Relaxed point defects in CuInZn2S4 (I-42m)

Each is one defect in a periodic cell, named by the atoms that it adds and removes. Nearby atoms may have rearranged, and its site needn't be the most stable one. Unless it was free, the lattice is the bulk crystal's, which may come from another functional.

One S vacancy (Cu6In6S23Zn12, charge +2), loosely relaxed in r2SCAN:
47
Lattice="2.7266 -8.1797 -5.4774 2.7266 8.1797 -5.4774 8.1797 -2.7266 5.4774" pbc="T T T"
Zn 5.419 -2.718 -8.318
Zn 8.503 -0.365 -7.861
Zn 5.103 3.052 -7.881
S 3.986 -3.967 -6.905
S 6.825 -1.499 -6.876
S 3.99 1.374 -6.896
In 5.846 -5.06 -5.846
Cu 8.107 -2.822 -5.45
Cu 2.751 -2.67 -5.479
In 5.461 0.012 -5.45
Cu 2.744 2.732 -5.508
Cu 8.185 2.72 -5.47
In 10.918 -0.024 -5.407
In 5.445 5.475 -5.426
S 12.332 -3.973 -4.085
S 9.427 -1.469 -4.091
S 4.017 -1.421 -4.062
S 6.932 1.419 -4.093
S 4.018 3.993 -4.073
S 6.869 -4.043 -3.945
Zn 10.836 -2.749 -2.759
Zn 2.72 0.03 -2.769
Zn 5.525 2.704 -2.8
Zn 8.22 -5.521 -2.698
Zn 5.394 -2.687 -2.702
Zn 8.185 -0.014 -2.731
S 9.61 -9.566 -1.432
S 6.739 -6.769 -1.374
S 4.149 -4.177 -1.376
S 9.607 -4.179 -1.401
S 1.33 -1.293 -1.432
S 6.738 -1.288 -1.411
S 4.221 1.26 -1.428
S 9.636 1.287 -1.437
S 6.732 4.167 -1.426
Cu 10.582 5.136 -0.349
In 8.184 -2.715 -0.01
Cu 5.525 0.029 0.006
In 8.19 2.719 -0.033
S 9.628 -6.694 1.379
S 6.737 -4.154 1.386
S 4.214 -1.264 1.386
S 9.636 -1.275 1.387
S 6.775 1.302 1.414
Zn 8.152 -5.419 2.714
Zn 5.481 -2.74 2.728
Zn 8.211 -0.012 2.701

One S vacancy (Cu6In6S23Zn12, charge -2), relaxed in r2SCAN:
47
Lattice="2.7266 -8.1797 -5.4774 2.7266 8.1797 -5.4774 8.1797 -2.7266 5.4774" pbc="T T T"
Zn 5.473 -2.702 -8.187
Zn 5.966 2.249 -8.07
Zn 7.723 0.513 -8.036
S 4.033 -3.988 -6.943
S 6.921 -1.446 -6.85
S 4.019 1.42 -6.857
In 5.437 -0.053 -5.464
Cu 2.746 2.754 -5.486
In 4.764 -6.103 -5.426
Cu 8.074 -2.871 -5.415
S 6.702 -4.222 -4.172
S 12.466 -3.882 -4.134
S 4.01 -1.489 -4.074
S 9.452 -1.47 -4.081
S 6.896 1.438 -4.082
S 4.045 4.071 -4.093
Zn 8.126 -5.406 -2.814
Zn 5.509 -2.827 -2.796
Zn 2.815 0.024 -2.76
Zn 10.931 -2.72 -2.734
Zn 8.178 -0.003 -2.746
Zn 5.438 2.735 -2.73
S 9.605 -9.536 -1.495
S 1.338 -1.303 -1.464
S 9.624 -4.187 -1.43
S 6.735 -1.305 -1.426
S 4.161 1.327 -1.441
S 9.64 1.313 -1.437
S 6.761 4.212 -1.44
S 6.837 -6.7 -1.33
S 4.209 -4.108 -1.324
Cu 10.888 -5.549 0.005
In 8.199 -2.729 -0.026
In 2.803 -2.635 0.036
Cu 5.4 0.01 -0.024
In 8.248 2.823 -0.031
In 8.238 -8.16 0.057
Cu 5.516 -5.409 0.057
S 6.769 1.36 1.314
S 9.633 -1.284 1.384
S 9.789 -6.916 1.51
S 6.793 -4.119 1.469
S 4.041 -1.081 1.485
Zn 8.307 -5.523 2.683
Zn 5.386 -2.593 2.678
Zn 8.212 0.119 2.67
Cu 8.246 -2.63 5.271

One S vacancy (Cu6In6S23Zn12, charge +1, atomic moments summing to 0.6 μB), relaxed in r2SCAN:
47
Lattice="2.7266 -8.1797 -5.4774 2.7266 8.1797 -5.4774 8.1797 -2.7266 5.4774" pbc="T T T"
Zn 5.451 -2.789 -8.212
Zn 8.483 -0.273 -7.958
Zn 5.191 3.027 -7.962
S 4.032 -4.037 -6.868
S 6.873 -1.447 -6.896
S 4.024 1.408 -6.911
Cu 8.141 -2.771 -5.457
Cu 2.77 -2.701 -5.527
Cu 2.746 2.73 -5.504
Cu 8.176 2.717 -5.465
In 5.456 5.47 -5.452
In 5.479 0.019 -5.448
In 10.921 -0.014 -5.445
In 5.267 -5.64 -5.319
S 6.85 -4.052 -4.09
S 12.384 -4.004 -4.057
S 9.449 -1.45 -4.089
S 4.024 -1.428 -4.09
S 6.893 1.466 -4.05
S 4.029 4.011 -4.085
Zn 8.193 -5.421 -2.781
Zn 5.484 -2.705 -2.781
Zn 10.887 -2.737 -2.774
Zn 2.787 0.048 -2.761
Zn 8.181 0.008 -2.743
Zn 5.431 2.735 -2.696
S 9.623 -9.568 -1.443
S 6.758 -6.732 -1.398
S 4.185 -4.152 -1.406
S 9.625 -4.161 -1.431
S 1.343 -1.289 -1.449
S 6.748 -1.282 -1.427
S 4.144 1.312 -1.384
S 9.636 1.294 -1.434
S 6.753 4.186 -1.418
Cu 10.632 5.172 -0.308
In 8.209 -2.698 -0.032
Cu 5.493 0.056 -0.045
In 8.197 2.737 -0.02
S 9.625 -6.686 1.363
S 6.754 -4.145 1.372
S 4.229 -1.273 1.362
S 9.64 -1.275 1.388
S 6.763 1.312 1.393
Zn 8.158 -5.419 2.718
Zn 5.484 -2.743 2.726
Zn 8.23 0.05 2.707

One S vacancy (Cu6In6S23Zn12, charge -1, atomic moments summing to 0.6 μB), loosely relaxed in r2SCAN:
47
Lattice="2.7266 -8.1797 -5.4774 2.7266 8.1797 -5.4774 8.1797 -2.7266 5.4774" pbc="T T T"
Zn 5.481 -2.756 -8.175
S 4.047 -4.009 -6.883
S 6.906 -1.407 -6.893
S 4.081 1.44 -6.927
Cu 8.119 -2.786 -5.465
In 5.446 -0.02 -5.466
Cu 2.77 2.731 -5.519
In 5.015 -5.83 -5.208
S 6.798 -4.106 -4.136
S 12.393 -3.982 -4.073
S 4.015 -1.452 -4.064
S 9.459 -1.45 -4.086
S 6.877 1.451 -4.056
S 4.04 4.034 -4.09
Zn 3.151 -5.797 -2.756
Zn 8.168 -5.398 -2.792
Zn 5.505 -2.766 -2.77
Zn 5.157 -7.825 -2.693
Zn 10.916 -2.708 -2.735
Zn 2.802 0.049 -2.739
Zn 8.18 0.006 -2.748
Zn 5.411 2.725 -2.688
S 9.618 -9.548 -1.474
S 6.795 -6.701 -1.379
S 9.633 -4.165 -1.413
S 4.209 -4.148 -1.378
S 1.34 -1.296 -1.447
S 6.735 -1.279 -1.409
S 4.118 1.336 -1.367
S 9.643 1.302 -1.438
S 6.756 4.201 -1.434
Cu 10.685 5.25 -0.289
In 8.212 -8.153 0.03
Cu 10.9 -5.506 0.01
Cu 5.486 -5.434 0.048
In 2.781 -2.695 0.019
In 8.193 -2.716 -0.015
Cu 5.409 0.016 -0.005
In 8.206 2.765 -0.036
S 6.775 -4.132 1.449
S 9.651 -1.278 1.376
S 6.767 1.323 1.366
S 9.765 -6.884 1.478
S 4.038 -1.126 1.464
Zn 8.277 -5.505 2.693
Zn 5.398 -2.626 2.69
Zn 8.253 0.091 2.7

One Cu vacancy (Cu5In6S24Zn12, charge -1), relaxed in r2SCAN:
47
Lattice="2.7266 -8.1797 -5.4774 2.7266 8.1797 -5.4774 8.1797 -2.7266 5.4774" pbc="T T T"
Zn 5.426 -2.707 -8.231
S 4.022 -4.037 -6.893
S 6.898 -1.444 -6.883
S 4.014 1.436 -6.876
In 5.414 -5.501 -5.456
Cu 2.729 -2.748 -5.48
Cu 8.186 -2.736 -5.469
In 5.458 -0.004 -5.488
Cu 2.728 2.733 -5.469
S 3.995 -6.913 -4.07
S 6.88 -4.027 -4.077
S 12.378 -3.987 -4.071
S 4.02 -1.439 -4.079
S 9.479 -1.438 -4.065
S 6.892 1.435 -4.071
S 4.026 4.029 -4.07
Zn 5.437 -8.148 -2.754
Zn 10.939 -2.755 -2.754
Zn 2.76 -5.478 -2.746
Zn 8.181 -5.456 -2.744
Zn 5.453 -2.728 -2.743
Zn 2.703 -0.038 -2.72
Zn 8.195 0.005 -2.742
Zn 5.453 2.734 -2.74
S 9.63 -9.643 -1.404
S 6.757 -6.752 -1.398
S 4.163 -4.156 -1.4
S 9.614 -4.166 -1.406
S 1.269 -1.279 -1.407
S 6.744 -1.288 -1.414
S 4.156 1.291 -1.421
S 9.617 1.295 -1.41
S 6.748 4.157 -1.41
In 8.221 -8.219 -0.026
Cu 5.457 -5.456 0
In 2.696 -2.687 -0.031
In 8.18 -2.729 0.007
Cu 5.444 0.004 0.001
In 8.223 2.768 0.033
S 9.622 -6.76 1.409
S 6.741 -4.167 1.409
S 4.158 -1.288 1.407
S 9.62 -1.286 1.41
S 6.749 1.301 1.392
Zn 8.217 -5.442 2.749
Zn 5.467 -2.697 2.755
Zn 8.138 -0.023 2.755

One Zn vacancy (Cu6In6S24Zn11, charge -2), loosely relaxed in r2SCAN:
47
Lattice="2.7266 -8.1797 -5.4774 2.7266 8.1797 -5.4774 8.1797 -2.7266 5.4774" pbc="T T T"
Zn 5.465 -2.722 -8.22
S 4.022 -4.016 -6.884
S 6.882 -1.436 -6.882
S 4.021 1.473 -6.925
Cu 8.176 -2.723 -5.477
In 5.387 0.057 -5.547
Cu 2.742 2.682 -5.493
Cu 2.776 -8.169 -5.446
In 5.384 -5.515 -5.408
S 6.888 -4.022 -4.086
S 12.331 -4.016 -4.069
S 4.032 -1.426 -4.074
S 9.474 -1.429 -4.081
S 6.889 1.437 -4.086
S 4.023 4.029 -4.086
S 3.979 -6.881 -4.025
Zn 5.403 -8.155 -2.793
Zn 8.185 0.007 -2.754
Zn 5.45 2.726 -2.761
Zn 8.139 -5.462 -2.732
Zn 5.426 -2.764 -2.702
Zn 10.93 -2.674 -2.685
Zn 2.733 -0.02 -2.73
S 4.17 -4.193 -1.455
S 9.605 -9.62 -1.383
S 6.735 -6.769 -1.407
S 9.597 -4.168 -1.429
S 1.292 -1.304 -1.403
S 6.754 -1.284 -1.416
S 4.162 1.303 -1.412
S 9.617 1.297 -1.413
S 6.741 4.159 -1.411
In 2.798 -2.786 -0.075
Cu 10.865 -5.458 0.023
Cu 5.45 -5.406 -0.02
In 8.181 -2.733 -0.001
Cu 5.442 -0.01 0.001
In 8.188 2.726 -0.003
In 8.233 -8.102 0.064
S 9.657 -6.753 1.44
S 6.749 -4.152 1.424
S 4.157 -1.3 1.417
S 9.608 -1.288 1.426
S 6.742 1.289 1.411
Zn 8.243 -5.484 2.679
Zn 5.458 -2.71 2.743
Zn 8.17 -0.005 2.77

One Zn vacancy (Cu6In6S24Zn11, charge -1, atomic moments summing to 0.9 μB), relaxed in r2SCAN:
47
Lattice="2.7266 -8.1797 -5.4774 2.7266 8.1797 -5.4774 8.1797 -2.7266 5.4774" pbc="T T T"
Zn 5.467 -2.721 -8.214
S 4.025 -4.016 -6.882
S 6.881 -1.433 -6.877
S 4.016 1.478 -6.933
Cu 2.778 -8.162 -5.466
Cu 8.176 -2.723 -5.48
In 5.382 0.057 -5.544
Cu 2.743 2.684 -5.491
In 5.393 -5.506 -5.412
S 6.889 -4.02 -4.08
S 12.332 -4.017 -4.067
S 4.034 -1.434 -4.068
S 9.469 -1.428 -4.083
S 6.88 1.44 -4.085
S 4.024 4.026 -4.08
S 3.986 -6.908 -4.044
Zn 5.41 -8.163 -2.776
Zn 8.178 0.004 -2.756
Zn 8.153 -5.46 -2.747
Zn 5.434 -2.766 -2.697
Zn 10.925 -2.675 -2.69
Zn 2.748 -0.014 -2.728
Zn 5.45 2.725 -2.747
S 4.159 -4.204 -1.464
S 9.602 -9.615 -1.392
S 6.737 -6.758 -1.414
S 9.604 -4.176 -1.425
S 1.297 -1.299 -1.399
S 6.753 -1.286 -1.413
S 4.16 1.302 -1.402
S 9.615 1.29 -1.416
S 6.742 4.162 -1.411
In 2.805 -2.79 -0.059
Cu 10.868 -5.467 0.017
Cu 5.45 -5.405 -0.033
In 8.18 -2.732 -0.005
Cu 5.443 -0.013 -0.005
In 8.181 2.721 0.001
In 8.23 -8.1 0.071
S 9.656 -6.726 1.445
S 6.739 -4.151 1.423
S 4.156 -1.291 1.414
S 9.613 -1.3 1.427
S 6.741 1.281 1.41
Zn 8.221 -5.478 2.7
Zn 5.445 -2.703 2.741
Zn 8.178 0 2.759

One In vacancy (Cu6In5S24Zn12, charge -3), loosely relaxed in r2SCAN:
47
Lattice="2.7266 -8.1797 -5.4774 2.7266 8.1797 -5.4774 8.1797 -2.7266 5.4774" pbc="T T T"
Cu 5.451 -0.008 -10.945
Zn 8.087 -0.085 -8.154
Zn 5.56 -2.643 -8.145
Zn 5.372 2.658 -8.13
S 4.016 -4.009 -6.901
S 6.815 -1.351 -6.815
S 4.101 1.361 -6.815
In 5.454 -5.448 -5.488
Cu 8.121 -2.677 -5.54
In 10.87 0.007 -5.451
Cu 2.79 2.673 -5.531
In 5.451 5.408 -5.487
Cu 2.781 -2.666 -5.425
Cu 8.139 2.673 -5.428
S 4.103 -1.353 -4.157
S 6.816 1.362 -4.158
S 4.018 -6.873 -4.077
S 6.89 -4.013 -4.072
S 12.334 -4.024 -4.069
S 9.46 -1.456 -4.07
S 4.004 4.013 -4.064
Zn 5.35 -2.654 -2.821
Zn 2.827 -0.087 -2.824
Zn 8.102 0.083 -2.843
Zn 5.539 2.651 -2.844
Zn 8.166 5.445 -2.751
Zn 8.179 -5.44 -2.742
Zn 10.988 -2.615 -2.67
S 9.599 -9.61 -1.411
S 6.743 -6.748 -1.435
S 4.178 -4.171 -1.423
S 9.623 -4.163 -1.425
S 1.3 -1.29 -1.415
S 6.755 -1.302 -1.425
S 4.162 1.302 -1.418
S 9.621 1.27 -1.419
S 6.731 4.164 -1.416
In 8.201 -2.714 -0.023
Cu 5.459 -0.008 -0.022
In 8.207 2.744 -0.037
S 9.628 -6.735 1.39
S 6.754 -4.158 1.395
S 4.159 -1.291 1.393
S 9.626 -1.289 1.413
S 6.758 1.296 1.39
Zn 8.189 -5.465 2.737
Zn 8.199 0.001 2.737

One In vacancy (Cu6In5S24Zn12, charge -2, atomic moments summing to 0.8 μB), relaxed in r2SCAN:
47
Lattice="2.7266 -8.1797 -5.4774 2.7266 8.1797 -5.4774 8.1797 -2.7266 5.4774" pbc="T T T"
Cu 5.458 -0.003 -10.949
Zn 5.53 -2.655 -8.161
Zn 8.102 -0.072 -8.164
Zn 5.389 2.66 -8.142
S 4.015 -4.011 -6.901
S 6.826 -1.373 -6.834
S 4.089 1.368 -6.83
In 5.454 -5.449 -5.486
Cu 8.124 -2.668 -5.546
In 10.889 0.016 -5.466
Cu 2.789 2.666 -5.539
In 5.454 5.418 -5.491
Cu 2.791 -2.661 -5.418
Cu 8.14 2.67 -5.425
S 4.106 -1.351 -4.155
S 6.822 1.37 -4.151
S 4.018 -6.879 -4.069
S 6.889 -4.008 -4.068
S 12.34 -4.017 -4.074
S 9.471 -1.44 -4.075
S 4.008 4.011 -4.064
Zn 5.353 -2.653 -2.81
Zn 2.823 -0.08 -2.821
Zn 8.101 0.075 -2.83
Zn 5.515 2.633 -2.832
Zn 8.167 5.452 -2.75
Zn 8.179 -5.442 -2.739
Zn 10.976 -2.635 -2.689
S 9.603 -9.613 -1.413
S 6.744 -6.749 -1.429
S 4.174 -4.174 -1.42
S 9.625 -4.159 -1.425
S 1.303 -1.285 -1.417
S 6.749 -1.296 -1.426
S 4.157 1.294 -1.413
S 9.628 1.266 -1.415
S 6.713 4.166 -1.418
In 8.187 -2.718 -0.024
Cu 5.457 -0.008 -0.016
In 8.198 2.74 -0.022
S 9.643 -6.736 1.396
S 6.751 -4.167 1.406
S 4.158 -1.289 1.399
S 9.616 -1.291 1.413
S 6.75 1.296 1.394
Zn 8.203 -5.46 2.74
Zn 8.191 0.004 2.737

One interstitial S atom (Cu6In6S25Zn12, charge -2), loosely relaxed in r2SCAN:
49
Lattice="2.7266 -8.1797 -5.4774 2.7266 8.1797 -5.4774 8.1797 -2.7266 5.4774" pbc="T T T"
Zn 5.392 -2.728 -8.275
S 3.947 1.453 -6.955
S 4.013 -4.009 -6.908
S 6.829 -1.424 -6.934
In 5.436 -5.485 -5.532
Cu 8.139 -2.734 -5.539
In 5.374 0.027 -5.508
Cu 8.131 2.854 -5.391
In 5.47 5.313 -5.334
S 12.278 -4.061 -4.15
S 3.997 -6.9 -4.079
S 6.826 -3.988 -4.115
S 4.116 -1.569 -4.119
S 9.441 -1.446 -4.143
S 6.813 1.465 -4.121
S 3.976 3.925 -4.008
S 9.104 -6.652 -3.787
S 1.775 0.931 -3.555
Zn 2.69 -5.43 -2.779
Zn 10.865 -2.764 -2.825
Zn 8.196 0.064 -2.796
Zn 5.454 -8.17 -2.737
Zn 5.508 -2.741 -2.719
Zn 5.435 2.676 -2.688
Zn 8.231 5.421 -2.712
Zn 7.947 -5.253 -2.526
Zn 3.043 -0.422 -2.426
S 9.661 1.61 -1.955
S 6.713 -1.25 -1.482
S 9.658 -9.596 -1.433
S 4.132 -4.17 -1.434
S 9.555 -4.018 -1.364
S 6.742 4.141 -1.412
S 6.606 -6.734 -1.288
S 1.341 -1.459 -1.258
S 4.268 1.239 -1.279
Cu 10.915 -5.37 -0.12
Cu 10.921 0.016 -0.067
In 8.181 -8.175 -0.04
In 8.092 2.531 -0.034
Cu 10.906 5.414 -0.021
In 8.397 -2.331 0.115
Cu 5.541 0.015 0.165
S 8.784 0.268 0.475
S 6.802 -3.935 1.241
S 9.702 -6.723 1.267
S 4.165 -1.324 1.46
Zn 8.324 -5.225 2.443
Zn 8.132 0.108 2.648

One interstitial S atom (Cu6In6S25Zn12, charge -1, atomic moments summing to 0.8 μB), loosely relaxed in r2SCAN:
49
Lattice="2.7266 -8.1797 -5.4774 2.7266 8.1797 -5.4774 8.1797 -2.7266 5.4774" pbc="T T T"
Zn 5.416 -2.71 -8.249
Zn 8.128 0.006 -8.159
S 4.067 1.505 -7.135
S 6.784 -1.404 -6.876
S 4.005 -3.954 -6.846
Cu 8.153 -2.726 -5.571
In 5.443 -5.42 -5.487
Cu 13.609 -2.735 -5.456
In 5.21 0.014 -5.451
In 5.439 5.451 -5.451
In 10.853 0.029 -5.43
Cu 8.159 2.823 -5.357
S 2.542 0.7 -4.561
S 4.035 -6.887 -4.103
S 12.284 -4.078 -4.144
S 6.882 -3.98 -4.101
S 9.403 -1.449 -4.11
S 6.792 1.448 -4.113
S 3.994 4.017 -4.086
S 4.178 -1.704 -3.969
S 9.054 -6.731 -3.918
Zn 2.785 -5.368 -2.852
Zn 10.871 -2.755 -2.82
Zn 8.129 0.037 -2.8
Zn 5.444 2.751 -2.735
Zn 8.161 5.432 -2.686
Zn 7.971 -5.309 -2.574
Zn 5.582 -2.823 -2.615
Zn 2.976 -0.2 -2.559
S 9.669 1.436 -1.726
S 9.582 -9.589 -1.365
S 4.147 -4.173 -1.367
S 9.552 -4.108 -1.439
S 1.307 -1.261 -1.395
S 6.717 -1.236 -1.413
S 4.195 1.327 -1.354
S 6.772 4.092 -1.371
S 6.623 -6.726 -1.298
Cu 10.854 0.015 -0.169
Cu 10.919 -5.332 -0.05
In 8.37 -2.408 0.063
Cu 5.398 -0.012 0.053
In 8.129 2.449 0.066
S 8.852 0.055 0.902
S 9.653 -6.674 1.31
S 6.823 -3.945 1.334
S 4.118 -1.305 1.473
Zn 8.245 -5.299 2.569
Zn 7.871 0.282 2.919

One interstitial Cu atom (Cu7In6S24Zn12, charge +1), relaxed in r2SCAN:
49
Lattice="2.7266 -8.1797 -5.4774 2.7266 8.1797 -5.4774 8.1797 -2.7266 5.4774" pbc="T T T"
Zn 5.565 -2.777 -8.224
Zn 8.192 -0.022 -8.212
S 4.095 -4.09 -6.876
S 6.913 -1.457 -6.888
S 4.044 1.439 -6.898
Cu 8.187 -2.752 -5.487
In 5.47 -0.012 -5.492
Cu 2.752 2.71 -5.497
In 5.515 -5.546 -5.417
S 4.011 -6.928 -4.056
S 12.343 -4.059 -4.061
S 6.904 -4.015 -4.078
S 4.026 -1.453 -4.099
S 9.47 -1.442 -4.113
S 6.906 1.428 -4.084
S 4.053 3.995 -4.114
Cu 10.907 -5.482 -2.806
Zn 5.454 -2.728 -2.752
Zn 10.906 -2.636 -2.753
Zn 2.749 -0.029 -2.753
Zn 8.192 -0.015 -2.774
Zn 5.461 2.707 -2.77
Zn 2.744 -5.443 -2.748
Zn 8.115 -5.445 -2.721
S 9.661 1.243 -1.457
S 9.618 -9.654 -1.405
S 6.739 -6.757 -1.41
S 4.192 -4.175 -1.428
S 9.588 -4.108 -1.404
S 1.305 -1.31 -1.426
S 6.761 -1.294 -1.434
S 4.184 1.271 -1.432
S 6.726 4.164 -1.443
In 8.196 2.7 -0.156
Cu 10.933 -5.461 -0.08
Cu 5.424 -0.063 -0.059
In 8.201 -8.178 -0.017
Cu 5.457 -5.462 -0.005
In 2.765 -2.73 -0.027
Cu 0.052 0.004 -0.04
In 8.13 -2.688 0.054
S 9.656 -6.743 1.37
S 6.739 -4.186 1.412
S 4.181 -1.288 1.403
S 9.657 -1.298 1.391
S 6.768 1.279 1.409
Zn 8.218 -5.471 2.705
Zn 5.456 -2.734 2.723
Zn 8.217 -0.102 2.752

One interstitial Zn atom (Cu6In6S24Zn13, charge +2), loosely relaxed in r2SCAN:
49
Lattice="2.7266 -8.1797 -5.4774 2.7266 8.1797 -5.4774 8.1797 -2.7266 5.4774" pbc="T T T"
Zn 5.651 -2.774 -8.212
Zn 8.179 -0.015 -8.203
S 4.106 -4.096 -6.872
S 6.904 -1.429 -6.864
S 4.038 1.467 -6.884
Cu 8.172 -2.741 -5.483
In 5.452 0.013 -5.474
Cu 8.157 2.732 -5.476
In 5.517 -5.585 -5.358
S 6.861 -3.974 -4.088
S 4.005 -1.429 -4.086
S 9.438 -1.418 -4.122
S 6.887 1.445 -4.076
S 4.05 3.999 -4.128
S 3.971 -6.932 -4.032
S 12.277 -4.095 -4.028
Zn 8.173 0.008 -2.776
Zn 5.443 2.715 -2.773
Zn 8.16 5.45 -2.758
Zn 10.912 -5.457 -2.678
Zn 2.731 -5.412 -2.737
Zn 8.014 -5.393 -2.712
Zn 5.429 -2.69 -2.732
Zn 10.875 -2.53 -2.74
Zn 2.727 -0.034 -2.717
S 9.662 1.246 -1.468
S 6.69 4.186 -1.45
S 9.582 -9.665 -1.377
S 6.712 -6.74 -1.4
S 4.185 -4.154 -1.425
S 9.55 -4.069 -1.406
S 1.279 -1.306 -1.401
S 6.754 -1.262 -1.418
S 4.17 1.289 -1.417
In 8.183 2.707 -0.246
Cu 10.921 -5.438 -0.057
In 8.177 -8.153 -0.007
In 2.771 -2.711 -0.02
Cu 0.038 0.011 -0.027
Cu 5.415 -0.037 -0.044
Cu 10.91 0.001 -0.014
In 8.07 -2.642 0.107
S 9.642 -6.725 1.37
S 6.718 -4.187 1.418
S 4.18 -1.261 1.417
S 9.665 -1.299 1.397
S 6.81 1.343 1.461
Zn 8.214 -5.45 2.707
Zn 8.227 -0.187 2.793

One interstitial Zn atom (Cu6In6S24Zn13, charge +1, atomic moments summing to 0.7 μB), relaxed in r2SCAN:
49
Lattice="2.7266 -8.1797 -5.4774 2.7266 8.1797 -5.4774 8.1797 -2.7266 5.4774" pbc="T T T"
Zn 5.597 -2.758 -8.234
Zn 8.168 -0.03 -8.166
S 4.092 -4.07 -6.867
S 6.884 -1.458 -6.85
S 4.025 1.456 -6.883
Cu 8.161 -2.752 -5.458
Cu 2.735 -2.724 -5.491
In 5.442 0.002 -5.474
In 5.517 -5.579 -5.398
S 12.332 -4.037 -4.123
S 4.004 -1.438 -4.086
S 9.45 -1.425 -4.108
S 6.893 1.449 -4.099
S 4.042 4.004 -4.122
S 3.988 -6.952 -3.998
S 6.891 -3.999 -4.046
Zn 10.896 -2.588 -2.752
Zn 8.157 0.001 -2.777
Zn 5.445 2.71 -2.776
Zn 2.742 -5.435 -2.73
Zn 8.069 -5.416 -2.699
Zn 10.921 -5.442 -2.724
Zn 5.442 -2.701 -2.742
Zn 2.738 -0.001 -2.744
Zn 8.16 5.454 -2.735
S 9.654 1.241 -1.466
S 9.599 -9.631 -1.394
S 6.725 -6.745 -1.391
S 4.18 -4.15 -1.418
S 9.574 -4.084 -1.39
S 1.302 -1.287 -1.419
S 6.705 -1.23 -1.437
S 4.209 1.256 -1.438
S 6.68 4.186 -1.438
In 8.172 2.706 -0.225
In 8.188 -8.157 0.006
Cu 5.448 -5.43 -0.002
In 2.758 -2.707 -0.015
Cu 0.062 0.04 -0.042
Cu 5.399 -0.045 -0.006
Cu 10.902 -0.007 -0.007
In 8.066 -2.645 0.062
S 9.638 -6.731 1.4
S 4.162 -1.271 1.435
S 9.646 -1.275 1.413
S 6.76 1.302 1.399
S 6.701 -4.177 1.453
Zn 8.203 -5.436 2.72
Zn 8.221 -0.122 2.769

One interstitial In atom (Cu6In7S24Zn12, charge +3), loosely relaxed in r2SCAN:
49
Lattice="2.7266 -8.1797 -5.4774 2.7266 8.1797 -5.4774 8.1797 -2.7266 5.4774" pbc="T T T"
Zn 5.728 -2.544 -7.986
S 4.039 -4.044 -6.891
S 4.029 1.416 -6.927
S 6.99 -1.249 -6.754
Cu 2.726 -2.744 -5.477
In 5.499 -5.543 -5.441
Cu 8.155 -2.684 -5.395
In 10.833 0.044 -5.42
In 5.426 0.077 -5.385
Cu 2.732 8.082 -5.419
S 3.978 -6.915 -4.076
S 6.92 -4.056 -4.088
S 12.314 -4.146 -4.093
S 4.028 -1.475 -4.091
S 6.936 1.48 -4.051
S 4.043 4.09 -4.076
S 9.47 -1.447 -4.018
Zn 5.492 -8.098 -2.762
Zn 2.746 -5.432 -2.75
Zn 5.474 -2.768 -2.775
Zn 5.413 2.655 -2.784
Zn 8.218 -5.445 -2.732
Zn 10.879 -2.75 -2.716
Zn 2.799 -0.076 -2.711
Zn 8.132 -0.045 -2.74
S 6.506 4.356 -1.596
S 6.779 -6.707 -1.43
S 4.19 -4.182 -1.426
S 9.648 -4.197 -1.409
S 1.288 -1.274 -1.418
S 6.727 -1.319 -1.426
S 4.196 1.259 -1.419
S 9.543 1.37 -1.408
S 9.461 -9.778 -1.253
In 7.918 2.99 -0.322
In 8.128 -2.797 -0.072
In 2.818 -2.659 -0.087
Cu 10.94 -0.059 -0.115
Cu 5.482 -5.443 -0.018
Cu 5.542 0.02 -0.01
S 9.63 -6.743 1.406
S 6.736 -4.171 1.42
S 9.585 -1.357 1.447
S 4.178 -1.2 1.365
S 6.865 1.289 1.359
In 9.541 1.34 1.44
Zn 5.419 -2.684 2.617
Zn 8.239 -5.414 2.702
Zn 8.023 -0.321 2.982

One interstitial In atom (Cu6In7S24Zn12, charge +1), relaxed in r2SCAN:
49
Lattice="2.7266 -8.1797 -5.4774 2.7266 8.1797 -5.4774 8.1797 -2.7266 5.4774" pbc="T T T"
Zn 5.495 -2.667 -8.17
Zn 8.098 0.026 -8.193
Zn 5.432 2.694 -8.248
S 4.021 1.456 -6.878
S 6.911 -1.406 -6.826
S 4.175 -3.906 -6.674
In 5.291 5.297 -5.598
In 5.422 0.012 -5.454
In 10.903 -0.006 -5.462
Cu 2.761 2.724 -5.469
Cu 8.156 2.68 -5.536
In 5.55 -5.484 -5.373
Cu 8.208 -2.688 -5.449
S 4.008 -6.896 -4.091
S 6.976 -4.021 -4.054
S 3.975 -1.434 -4.077
S 6.874 1.464 -4.091
S 12.398 -3.94 -4.008
S 9.482 -1.423 -4.046
S 3.977 3.999 -4.01
S 9.841 -6.434 -3.624
Zn 5.368 -2.837 -2.888
Zn 8.147 0.03 -2.789
Zn 5.495 2.745 -2.751
Zn 10.857 2.651 -2.769
Zn 10.892 -2.7 -2.688
Zn 2.738 -0.043 -2.706
Zn 8.197 5.333 -2.738
Zn 8.136 -5.277 -2.518
S 6.695 -1.407 -1.679
S 4.144 -4.216 -1.454
S 1.222 -1.324 -1.455
S 9.648 -9.604 -1.387
S 6.748 -6.775 -1.432
S 9.585 1.243 -1.377
S 4.171 1.326 -1.423
S 6.734 4.18 -1.377
S 9.595 -4.018 -1.255
Cu 4.799 -0.635 -0.649
Cu 10.843 -5.417 0.031
Cu 0.02 -0.021 -0.008
In 8.302 2.845 -0.024
In 8.112 -2.634 0.14
In 6.531 -0.581 1.219
S 9.612 -6.755 1.405
S 6.7 -4.28 1.39
S 3.937 -1.414 1.374
S 9.764 -1.245 1.5
Zn 8.555 0.031 3.031
